Relaxed surfaces of MgGa2Se4 (I-42m)

Miller indices refer to the conventional cell with roughly a = 5.6 Å, c = 11.0 Å. A slab's termination, or an adsorbate's site, needn't be the most stable one. Unless it was free, the lattice is the bulk crystal's, which may come from another functional.

A (103) slab (8 Ga, 4 Mg and 16 Se atoms), relaxed in r2SCAN+rVV10:
28
Lattice="5.4582 0 0 -2.7291 10.0572 0 0 0 26.0672" pbc="T T F"
Se 1.301 4.189 7.034
Se 1.639 8.126 7.079
Ga 2.38 6.107 7.821
Se 3.958 2.023 8.575
Mg 2.519 9.876 8.555
Ga 0.02 3.894 8.99
Se -1.218 5.996 9.356
Se -1.186 9.685 10.36
Ga 2.735 1.735 10.643
Se 1.254 3.581 11.097
Mg 2.811 5.593 11.442
Se 1.317 7.661 11.759
Ga 2.775 9.532 12.273
Se 4.248 1.532 12.545
Se -1.21 5.252 13.522
Ga 0.046 7.309 13.795
Se -1.412 9.18 14.308
Mg 2.811 1.191 14.625
Se 1.254 3.203 14.97
Ga 2.735 5.049 15.424
Se 1.543 7.156 15.707
Se 4.24 0.788 16.711
Ga 0.02 2.89 17.077
Se 3.958 4.761 17.492
Mg -0.211 6.965 17.512
Ga 2.38 0.677 18.246
Se 1.301 2.595 19.033
Se -1.09 8.715 18.989

A (001) slab (12 Ga, 6 Mg and 24 Se atoms), relaxed in r2SCAN+rVV10 with the first 24 atoms held:
42
Lattice="7.7191 0 0 0 7.7191 0 0 0 31.842" pbc="T T F"
Se 0 1.76 11.54
Se 3.86 2.099 11.54
Se 3.86 5.62 11.54
Se 0 5.959 11.54
Mg 3.86 0 13.001
Mg 0 3.86 13.001
Se 1.76 0 14.461
Se 5.959 0 14.461
Se 2.099 3.86 14.461
Se 5.62 3.86 14.461
Ga 1.93 1.93 15.921
Ga 5.789 1.93 15.921
Ga 1.93 5.789 15.921
Ga 5.789 5.789 15.921
Se 3.86 1.76 17.381
Se 0 2.099 17.381
Se 0 5.62 17.381
Se 3.86 5.959 17.381
Mg 0 0 18.841
Mg 3.86 3.86 18.841
Se 2.099 0 20.302
Se 5.62 0 20.302
Se 1.76 3.86 20.302
Se 5.959 3.86 20.302
Mg 0 1.91 8.207
Se 1.977 0.055 8.563
Se 5.744 0.051 8.563
Se 1.963 3.747 8.568
Se 5.755 3.743 8.568
Ga 1.878 5.758 10.017
Ga 5.841 5.755 10.018
Ga 2.025 1.89 10.116
Ga 5.692 1.885 10.116
Ga 1.893 1.835 21.726
Ga 1.893 5.885 21.726
Ga 5.76 1.982 21.825
Ga 5.76 5.737 21.825
Se 0.056 1.883 23.279
Se 3.748 1.898 23.274
Se 0.055 5.837 23.279
Se 3.747 5.821 23.275
Mg 1.907 3.859 23.637
